Relaxed surfaces of W3Te7I6Tl2 (P31m)

Miller indices refer to the conventional cell with roughly a = 10.2 Å, c = 7.6 Å. A slab's termination, or an adsorbate's site, needn't be the most stable one. Unless it was free, the lattice is the bulk crystal's, which may come from another functional.

A (0001) slab (12 I, 14 Te, 4 Tl and 6 W atoms), relaxed in r2SCAN+rVV10 with the first 10 atoms held:
36
Lattice="10.4962 0 0 -5.2481 9.09 0 0 0 26.2857" pbc="T T F"
I 6.319 0 10.941
I 2.088 3.617 10.941
I -3.16 5.473 10.941
Te 2.075 0 11.538
Te -1.037 1.797 11.538
Te 4.211 7.293 11.538
I 6.908 0 14.748
I 1.794 3.108 14.748
I -3.454 5.982 14.748
Te 0 0 14.778
Te 0 0 7.393
I 6.87 0 7.379
I 1.813 3.14 7.379
I -3.435 5.95 7.379
Te 3.219 0 9.098
Te -1.61 2.788 9.098
Tl 5.248 3.03 9.123
Tl 0 6.06 9.123
Te 3.639 6.302 9.098
W 8.874 0 9.533
W 0.811 1.405 9.533
W -4.437 7.685 9.533
Te 3.236 0 16.485
Te -1.618 2.802 16.485
Tl 5.248 3.03 16.527
Tl 0 6.06 16.527
Te 3.63 6.288 16.485
W 8.87 0 16.9
W 0.813 1.408 16.9
W -4.435 7.682 16.9
I 6.34 0 18.393
I 2.078 3.6 18.393
I -3.17 5.49 18.393
Te 2.04 0 18.895
Te -1.02 1.767 18.895
Te 4.228 7.323 18.895

A (10-12) slab (24 I, 28 Te, 8 Tl and 12 W atoms), relaxed in r2SCAN+rVV10 with the first 39 atoms held:
72
Lattice="10.4962 0 0 0 19.6199 0 0 0 30.8322" pbc="T T F"
I 1.66 9.03 11.957
Te 5.248 9.041 11.985
Te 2.075 19.02 12.401
Te 3.638 12.264 12.51
Tl 0 12.521 12.501
I 7.042 6.15 13.125
Te 9.459 17.355 13.076
I 2.088 15.444 13.208
W 6.061 11.15 13.437
Te 8.468 9.68 13.559
I 7.337 13.725 13.905
W 3.623 9.845 13.966
I 1.794 3.487 14.206
W 6.061 8.541 14.495
Te 3.638 7.096 14.607
Tl 0 6.906 14.78
Te 4.211 12.262 15.143
I 1.071 10.373 15.266
Te 0 0.619 15.403
I 6.908 0.607 15.375
Te 7.323 10.597 15.819
Te 8.886 3.842 15.928
Tl 5.248 4.098 15.919
Te 4.211 8.932 16.494
I 1.794 17.347 16.544
I 7.337 7.021 16.626
W 0.813 2.727 16.855
Te 3.22 1.257 16.977
I 2.088 5.302 17.324
W 8.871 1.423 17.384
I 7.042 14.684 17.624
W 0.813 0.118 17.914
Te 8.886 18.293 18.026
Tl 5.248 18.103 18.198
Te 9.459 3.839 18.561
I 6.319 1.95 18.684
I 1.66 11.804 18.793
Te 5.248 11.816 18.821
Te 2.075 2.174 19.237
I 2.012 0.449 7.332
Te 10.482 17.445 8.566
I 6.87 17.459 8.567
Tl 4.942 1.007 8.948
Te 9.001 1.114 9.047
I 1.761 14.504 9.748
W 0.9 19.537 9.975
Te 3.267 17.972 10.227
I 2.342 2.449 10.369
W 8.893 18.317 10.538
I 7.052 11.941 10.787
W 0.799 16.952 11.076
Te 8.842 15.566 11.167
Tl 5.3 15.297 11.337
Te 9.582 1.117 11.658
I 6.356 18.912 11.841
Tl 0.064 15.488 19.131
Te 3.536 14.946 19.444
I 7.355 9.139 19.719
Te 9.469 0.529 19.894
I 2.092 18.257 20.111
W 6.039 13.93 20.27
Te 8.567 12.698 20.374
W 3.664 12.494 20.846
I 7.163 16.581 20.8
Tl 10.347 9.832 21.22
W 6.231 11.307 21.257
Te 3.87 9.714 21.431
Te 4.194 14.893 22.046
I 1.169 12.857 22.326
Te 7.322 13.414 22.637
I 7.743 9.839 23.303
Te 4.44 11.54 23.298

A (10-11) slab (12 I, 14 Te, 4 Tl and 6 W atoms), relaxed in r2SCAN+rVV10 with the first 16 atoms held:
36
Lattice="10.4962 0 0 5.2481 11.7072 0 0 0 27.4792" pbc="T T F"
I 7.042 5.662 11.287
Te 9.459 0.39 11.432
W 6.061 8.349 11.899
I 11.567 10.326 12.101
Te 3.638 7 12.428
Tl 10.496 6.868 12.649
Te 7.323 10.702 12.565
I 1.794 3.431 13.098
Te 4.211 9.307 13.697
I 7.337 7.517 14.381
Te 8.886 4.273 14.642
Tl 5.248 4.515 14.558
I 6.908 1.018 15.057
Te 10.496 1.037 15.081
I 12.585 6.077 15.55
W 11.309 3.477 15.854
I 7.137 10.322 7.391
Tl 10.02 11.331 8.741
Te 14.156 11.362 8.919
I 12.11 8.03 9.378
Te 5.221 8.097 9.358
I 2.222 1.372 9.752
W 6.082 10.522 10.117
Te 8.493 9.115 10.733
W 14.111 9.448 11.012
Te 3.292 2.242 16.359
W 8.896 2.343 16.766
I 7.257 10.413 16.812
Te 9.463 4.992 17.176
W 0.912 1.27 17.586
I 6.388 3.229 17.979
Tl 10.223 11.591 18.05
Te 14.246 11.591 18.197
Te 2.061 3.66 18.281
Te 9.599 2.187 19.412
I 2.353 0.455 20.015

A (11-22) slab (24 I, 28 Te, 8 Tl and 12 W atoms), relaxed in r2SCAN+rVV10 with the first 38 atoms held:
72
Lattice="12.8297 0 0 0 18.1799 0 0 0 30.1491" pbc="T T F"
Te 11.064 1.797 12.408
Te 11.064 16.383 12.408
W 7.134 7.682 12.727
W 7.134 10.498 12.727
Tl 6.267 3.03 12.906
Tl 6.267 15.15 12.906
I 8.984 5.473 13.14
I 8.984 12.707 13.14
I 2.397 3.108 13.406
I 2.397 15.072 13.406
I 2.286 9.09 13.483
Te 9.316 9.09 13.636
I 8.152 0 13.725
Te 4.899 6.301 13.76
Te 4.899 11.879 13.76
Te 4.557 0 14
W 5.139 9.09 14.129
Te 0.946 0 14.463
Te 6.77 7.293 15.426
Te 6.77 10.887 15.426
W 2.841 1.408 15.744
W 2.841 16.772 15.744
Tl 1.973 6.06 15.924
Tl 1.973 12.12 15.924
I 4.691 3.617 16.158
I 4.691 14.563 16.158
I 10.933 5.982 16.424
I 10.933 12.198 16.424
I 10.822 0 16.501
Te 5.023 0 16.654
I 3.858 9.09 16.743
Te 0.605 2.789 16.778
Te 0.605 15.391 16.778
Te 0.264 9.09 17.018
W 0.846 0 17.147
Te 9.482 9.09 17.48
Te 2.477 1.797 18.444
Te 2.477 16.383 18.444
I 10.713 3.131 7.391
I 10.713 15.049 7.391
Te 0.207 0 7.918
Te 9.447 0 8.445
Tl 10.522 5.564 9.632
Tl 10.522 12.616 9.632
W 11.347 1.422 9.686
W 11.347 16.758 9.686
I 0.321 3.716 10.05
I 0.321 14.464 10.05
I 6.646 5.914 10.425
I 6.646 12.266 10.425
Te 0.723 0 10.536
I 6.492 0 10.542
Te 9.107 2.77 10.828
Te 9.107 15.41 10.828
Te 8.885 9.09 10.99
W 9.406 0 11.123
Te 5.253 9.09 11.436
Tl 10.781 3.163 18.655
Tl 10.781 15.017 18.655
W 11.34 7.675 18.774
W 11.34 10.505 18.774
I 0.393 5.48 19.294
I 6.547 9.09 19.296
I 0.393 12.7 19.294
Te 0.663 9.09 19.689
I 12.346 0 19.788
Te 9.097 6.277 19.875
Te 9.097 11.903 19.875
W 9.3 9.09 20.151
Te 10.949 7.356 21.469
Te 10.949 10.823 21.469
I 7.947 9.09 22.672

A (20-21) slab (18 I, 21 Te, 6 Tl and 9 W atoms), relaxed in r2SCAN+rVV10 with the first 30 atoms held:
54
Lattice="10.4962 0 0 5.2481 17.3306 0 0 0 30.0782" pbc="T T F"
Te 7.323 15.973 12.202
Tl 5.248 4.511 12.259
Te 8.886 4.31 12.418
W 6.061 13.532 12.352
I 2.088 6.313 12.679
I 7.042 10.794 12.662
Te 14.134 12.433 13.297
Tl 10.496 12.381 13.549
Te 14.707 15.03 13.732
W 11.309 3.959 13.825
I 6.908 1.375 13.886
Te 10.496 1.401 13.902
Te 9.459 5.866 14.542
Te 3.22 2.847 14.792
W 8.871 3.221 15.023
I 7.337 13.567 14.969
I 12.29 9.286 15.109
I 6.319 4.415 15.759
Te 2.075 4.923 16.072
Tl 5.248 10.792 16.128
W 0.813 2.483 16.222
Te 8.886 10.591 16.288
I 12.585 12.594 16.548
I 7.042 17.075 16.532
Te 8.886 1.384 17.167
Tl 5.248 1.332 17.418
Te 9.459 3.981 17.602
W 11.309 10.241 17.694
I 6.908 7.656 17.755
Te 10.496 7.682 17.771
I 7.226 13.813 7.476
Tl 10.137 15.21 8.441
Te 14.215 15.355 8.511
I 7.566 17.216 8.748
W 6.135 14.953 9.938
Te 5.228 12.433 10.042
I 12.117 12.412 10.074
Te 14.817 16.906 10.608
Te 8.52 13.856 11.045
W 14.137 14.286 11.136
I 1.947 2.897 11.352
I 11.602 15.517 11.851
Te 9.463 12.107 18.444
Te 3.292 9.242 18.577
I 2.346 2.484 18.76
W 8.896 9.471 18.93
I 6.389 10.703 19.79
Te 12.558 11.213 19.926
I 2.005 6.041 20.149
W 11.407 8.727 20.058
Tl 4.954 7.574 20.965
Te 8.998 7.626 21.097
Te 9.602 10.202 21.477
I 12.844 8.749 22.617
